Relaxed structures: BeAg2TiS4

A uniaxial stress strained BeAg2TiS4 along [100]. Positive strain is tensile. Indices refer to the conventional cell of the ordered crystal (I-42m). On the tetragonal axes of the simpler crystal in which Be and Ti aren't told apart, [100] is of the type <110>. The atoms and the rest of the lattice relaxed, so that the only stress is the imposed one.

BeAg2TiS4 (I-42m), relaxed in r2SCAN+rVV10 (our DFT code):
{"group": "I-42m", "cell": {"a": 5.246, "c": 11.603}, "sites": [["Ag", "4d", 0, 0.5, 0.25], ["Be", "2a", 0, 0, 0], ["S", "8i", 0.2376, 0.2376, 0.8966], ["Ti", "2b", 0, 0, 0.5]]}

BeAg2TiS4 (I-42m), relaxed in TPSSh (VASP):
{"group": "I-42m", "cell": {"a": 5.267, "c": 11.761}, "sites": [["Ag", "4d", 0, 0.5, 0.25], ["Be", "2a", 0, 0, 0], ["S", "8i", 0.2378, 0.2378, 0.8979], ["Ti", "2b", 0, 0, 0.5]]}

BeAg2TiS4 (I-42m), -1% uniaxial strain along [100], relaxed in HSE06 (our DFT code):
{"group": "I222", "cell": {"a": 5.206, "b": 5.284, "c": 11.794}, "sites": [["Ag", "4j", 0, 0.5, 0.2495], ["Be", "2a", 0, 0, 0], ["S", "8k", 0.239, 0.2381, 0.8984], ["Ti", "2c", 0, 0, 0.5]]}

BeAg2TiS4 (I-42m), -1% uniaxial strain along [100], relaxed in PBEsol (our DFT code):
{"group": "I222", "cell": {"a": 5.213, "b": 5.292, "c": 11.298}, "sites": [["Ag", "4j", 0, 0.5, 0.249], ["Be", "2a", 0, 0, 0], ["S", "8k", 0.2378, 0.2362, 0.8955], ["Ti", "2c", 0, 0, 0.5]]}

BeAg2TiS4 (I-42m), -1% uniaxial strain along [100], relaxed in r2SCAN (our DFT code):
{"group": "I222", "cell": {"a": 5.214, "b": 5.292, "c": 11.702}, "sites": [["Ag", "4j", 0, 0.5, 0.2494], ["Be", "2a", 0, 0, 0], ["S", "8k", 0.2384, 0.2374, 0.897], ["Ti", "2c", 0, 0, 0.5]]}

BeAg2TiS4 (I-42m), -1% uniaxial strain along [100], relaxed in r2SCAN+rVV10 (our DFT code):
{"group": "I222", "cell": {"a": 5.193, "b": 5.272, "c": 11.642}, "sites": [["Ag", "4j", 0, 0.5, 0.2494], ["Be", "2a", 0, 0, 0], ["S", "8k", 0.238, 0.237, 0.8966], ["Ti", "2c", 0, 0, 0.5]]}

BeAg2TiS4 (I-42m), -1% uniaxial strain along [100], relaxed in TPSSh (VASP):
{"group": "I222", "cell": {"a": 5.214, "b": 5.293, "c": 11.8}, "sites": [["Ag", "4j", 0, 0.5, 0.2494], ["Be", "2a", 0, 0, 0], ["S", "8k", 0.2383, 0.2371, 0.8978], ["Ti", "2c", 0, 0, 0.5]]}

BeAg2TiS4 (I-42m), -2% uniaxial strain along [100], relaxed in HSE06 (our DFT code):
{"group": "I222", "cell": {"a": 5.154, "b": 5.308, "c": 11.836}, "sites": [["Ag", "4j", 0, 0.5, 0.249], ["Be", "2a", 0, 0, 0], ["S", "8k", 0.2394, 0.2375, 0.8983], ["Ti", "2c", 0, 0, 0.5]]}

BeAg2TiS4 (I-42m), -2% uniaxial strain along [100], relaxed in PBEsol (our DFT code):
{"group": "I222", "cell": {"a": 5.161, "b": 5.318, "c": 11.338}, "sites": [["Ag", "4j", 0, 0.5, 0.2481], ["Be", "2a", 0, 0, 0], ["S", "8k", 0.2386, 0.2353, 0.8954], ["Ti", "2c", 0, 0, 0.5]]}

BeAg2TiS4 (I-42m), -2% uniaxial strain along [100], relaxed in r2SCAN (our DFT code):
{"group": "I222", "cell": {"a": 5.162, "b": 5.317, "c": 11.743}, "sites": [["Ag", "4j", 0, 0.5, 0.249], ["Be", "2a", 0, 0, 0], ["S", "8k", 0.2388, 0.2369, 0.897], ["Ti", "2c", 0, 0, 0.5]]}

BeAg2TiS4 (I-42m), -2% uniaxial strain along [100], relaxed in r2SCAN+rVV10 (our DFT code):
{"group": "I222", "cell": {"a": 5.141, "b": 5.297, "c": 11.684}, "sites": [["Ag", "4j", 0, 0.5, 0.2488], ["Be", "2a", 0, 0, 0], ["S", "8k", 0.2385, 0.2363, 0.8965], ["Ti", "2c", 0, 0, 0.5]]}

BeAg2TiS4 (I-42m), -2% uniaxial strain along [100], relaxed in TPSSh (VASP):
{"group": "I222", "cell": {"a": 5.162, "b": 5.319, "c": 11.841}, "sites": [["Ag", "4j", 0, 0.5, 0.2488], ["Be", "2a", 0, 0, 0], ["S", "8k", 0.2387, 0.2365, 0.8977], ["Ti", "2c", 0, 0, 0.5]]}

BeAg2TiS4 (I-42m), -3% uniaxial strain along [100], relaxed in HSE06 (our DFT code):
{"group": "I222", "cell": {"a": 5.101, "b": 5.332, "c": 11.878}, "sites": [["Ag", "4j", 0, 0.5, 0.2485], ["Be", "2a", 0, 0, 0], ["S", "8k", 0.2398, 0.237, 0.8983], ["Ti", "2c", 0, 0, 0.5]]}

BeAg2TiS4 (I-42m), -3% uniaxial strain along [100], relaxed in PBEsol (our DFT code):
{"group": "I222", "cell": {"a": 5.108, "b": 5.344, "c": 11.378}, "sites": [["Ag", "4j", 0, 0.5, 0.2472], ["Be", "2a", 0, 0, 0], ["S", "8k", 0.2394, 0.2344, 0.8953], ["Ti", "2c", 0, 0, 0.5]]}

BeAg2TiS4 (I-42m), -3% uniaxial strain along [100], relaxed in r2SCAN (our DFT code):
{"group": "I222", "cell": {"a": 5.109, "b": 5.342, "c": 11.785}, "sites": [["Ag", "4j", 0, 0.5, 0.2485], ["Be", "2a", 0, 0, 0], ["S", "8k", 0.2392, 0.2364, 0.8969], ["Ti", "2c", 0, 0, 0.5]]}

BeAg2TiS4 (I-42m), -3% uniaxial strain along [100], relaxed in r2SCAN+rVV10 (our DFT code):
{"group": "I222", "cell": {"a": 5.088, "b": 5.323, "c": 11.725}, "sites": [["Ag", "4j", 0, 0.5, 0.2483], ["Be", "2a", 0, 0, 0], ["S", "8k", 0.2389, 0.2358, 0.8965], ["Ti", "2c", 0, 0, 0.5]]}

BeAg2TiS4 (I-42m), -3% uniaxial strain along [100], relaxed in TPSSh (VASP):
{"group": "I222", "cell": {"a": 5.109, "b": 5.344, "c": 11.881}, "sites": [["Ag", "4j", 0, 0.5, 0.2482], ["Be", "2a", 0, 0, 0], ["S", "8k", 0.2392, 0.2359, 0.8977], ["Ti", "2c", 0, 0, 0.5]]}

BeAg2TiS4 (I-42m), -3% uniaxial strain along [100], other dimensions held, relaxed in HSE06 (our DFT code):
{"group": "I222", "cell": {"a": 5.101, "b": 5.259, "c": 11.754}, "sites": [["Ag", "4j", 0, 0.5, 0.2488], ["Be", "2a", 0, 0, 0], ["S", "8k", 0.2386, 0.2364, 0.8978], ["Ti", "2c", 0, 0, 0.5]]}

BeAg2TiS4 (I-42m), -3% uniaxial strain along [100], other dimensions held, relaxed in PBEsol (our DFT code):
{"group": "I222", "cell": {"a": 5.108, "b": 5.266, "c": 11.257}, "sites": [["Ag", "4j", 0, 0.5, 0.2477], ["Be", "2a", 0, 0, 0], ["S", "8k", 0.2379, 0.2339, 0.8951], ["Ti", "2c", 0, 0, 0.5]]}

BeAg2TiS4 (I-42m), -3% uniaxial strain along [100], other dimensions held, relaxed in r2SCAN (our DFT code):
{"group": "I222", "cell": {"a": 5.109, "b": 5.267, "c": 11.661}, "sites": [["Ag", "4j", 0, 0.5, 0.2487], ["Be", "2a", 0, 0, 0], ["S", "8k", 0.238, 0.2357, 0.8965], ["Ti", "2c", 0, 0, 0.5]]}

BeAg2TiS4 (I-42m), -3% uniaxial strain along [100], other dimensions held, relaxed in r2SCAN+rVV10 (our DFT code):
{"group": "I222", "cell": {"a": 5.088, "b": 5.246, "c": 11.602}, "sites": [["Ag", "4j", 0, 0.5, 0.2487], ["Be", "2a", 0, 0, 0], ["S", "8k", 0.2376, 0.2352, 0.8961], ["Ti", "2c", 0, 0, 0.5]]}

BeAg2TiS4 (I-42m), -3% uniaxial strain along [100], other dimensions held, relaxed in TPSSh (VASP):
{"group": "I222", "cell": {"a": 5.109, "b": 5.267, "c": 11.761}, "sites": [["Ag", "4j", 0, 0.5, 0.2486], ["Be", "2a", 0, 0, 0], ["S", "8k", 0.238, 0.2354, 0.8972], ["Ti", "2c", 0, 0, 0.5]]}
